Relaxed crystal structures

BaSr3Pd2O6 (Pmm2), relaxed in r2SCAN:
{"group": "Pmm2", "cell": {"a": 3.618, "b": 4.027, "c": 12.944}, "sites": [["Pd", "1a", 0, 0, 0], ["O", "1b", 0, 0.5, 0.0025], ["O", "1a", 0, 0, 0.1573], ["O", "1a", 0, 0, 0.8424], ["Ba", "1a", 0, 0, 0.358], ["Sr", "1a", 0, 0, 0.6538], ["Pd", "1d", 0.5, 0.5, 0.5061], ["O", "1c", 0.5, 0, 0.5188], ["O", "1d", 0.5, 0.5, 0.3445], ["O", "1d", 0.5, 0.5, 0.6649], ["Sr", "1d", 0.5, 0.5, 0.1461], ["Sr", "1d", 0.5, 0.5, 0.8556]]}

Sr2PdO3 (Pmma), no spin, relaxed in r2SCAN:
{"group": "Pmma", "cell": {"a": 7.974, "b": 12.822, "c": 3.541}, "sites": [["Pd", "2a", 0, 0, 0], ["O", "2e", 0.25, 0, 0.0657], ["O", "4g", 0, 0.1604, 0], ["Sr", "4g", 0, 0.3532, 0], ["Pd", "2f", 0.25, 0.5, 0.5001], ["O", "2d", 0, 0.5, 0.5], ["O", "4k", 0.25, 0.3401, 0.5008], ["Sr", "4k", 0.25, 0.1478, 0.5221]]}

BaSr3Be4Si4 (P-3m1), relaxed in r2SCAN:
{"group": "P-3m1", "cell": {"a": 4.062, "c": 18.728}, "sites": [["Ba", "1a", 0, 0, 0], ["Sr", "2c", 0, 0, 0.2556], ["Sr", "1b", 0, 0, 0.5], ["Be", "2d", "1/3", "2/3", 0.1339], ["Si", "2d", "2/3", "1/3", 0.1341], ["Si", "2d", "1/3", "2/3", 0.3782], ["Be", "2d", "2/3", "1/3", 0.3779]]}

BaSr3OTe3 (P4/nmm), relaxed in r2SCAN:
{"group": "P4/nmm", "origin": 1, "cell": {"a": 4.793, "c": 24.609}, "sites": [["O", "2a", 0, 0, 0], ["Sr", "2c", 0, 0.5, 0.0249], ["Te", "2c", 0, 0.5, 0.1621], ["Ba", "2c", 0, 0.5, 0.8471], ["Sr", "2c", 0, 0.5, 0.2972], ["Te", "2c", 0, 0.5, 0.7046], ["Te", "2c", 0, 0.5, 0.4325], ["Sr", "2c", 0, 0.5, 0.5684]]}

BaSr4MgSiTe4 (P4/nmm), relaxed in r2SCAN:
{"group": "P4/nmm", "origin": 1, "cell": {"a": 4.71, "c": 35.504}, "sites": [["Mg", "2a", 0, 0, 0], ["Ba", "2c", 0, 0.5, 0.0733], ["Si", "2c", 0, 0.5, 0.9552], ["Te", "2c", 0, 0.5, 0.1703], ["Sr", "2c", 0, 0.5, 0.832], ["Sr", "2c", 0, 0.5, 0.2644], ["Te", "2c", 0, 0.5, 0.7372], ["Te", "2c", 0, 0.5, 0.3583], ["Sr", "2c", 0, 0.5, 0.642], ["Sr", "2c", 0, 0.5, 0.4529], ["Te", "2c", 0, 0.5, 0.5474]]}

RbBaSr3MgSbTe4 (P4/nmm), relaxed in r2SCAN:
{"group": "P4/nmm", "origin": 1, "cell": {"a": 4.823, "c": 36.508}, "sites": [["Mg", "2a", 0, 0, 0], ["Rb", "2c", 0, 0.5, 0.0812], ["Sb", "2c", 0, 0.5, 0.9547], ["Te", "2c", 0, 0.5, 0.1796], ["Ba", "2c", 0, 0.5, 0.8237], ["Sr", "2c", 0, 0.5, 0.2716], ["Te", "2c", 0, 0.5, 0.7286], ["Te", "2c", 0, 0.5, 0.3629], ["Sr", "2c", 0, 0.5, 0.6372], ["Sr", "2c", 0, 0.5, 0.4543], ["Te", "2c", 0, 0.5, 0.5457]]}

BaSr3Cu2O6 (Pmm2), relaxed in r2SCAN:
{"group": "Pmm2", "cell": {"a": 3.588, "b": 3.974, "c": 12.763}, "sites": [["Cu", "1a", 0, 0, 0], ["O", "1b", 0, 0.5, 0.0016], ["O", "1a", 0, 0, 0.1504], ["O", "1a", 0, 0, 0.849], ["Ba", "1a", 0, 0, 0.3577], ["Sr", "1a", 0, 0, 0.6545], ["Cu", "1d", 0.5, 0.5, 0.5099], ["O", "1c", 0.5, 0, 0.5138], ["O", "1d", 0.5, 0.5, 0.3545], ["O", "1d", 0.5, 0.5, 0.6619], ["Sr", "1d", 0.5, 0.5, 0.1457], ["Sr", "1d", 0.5, 0.5, 0.8565]]}
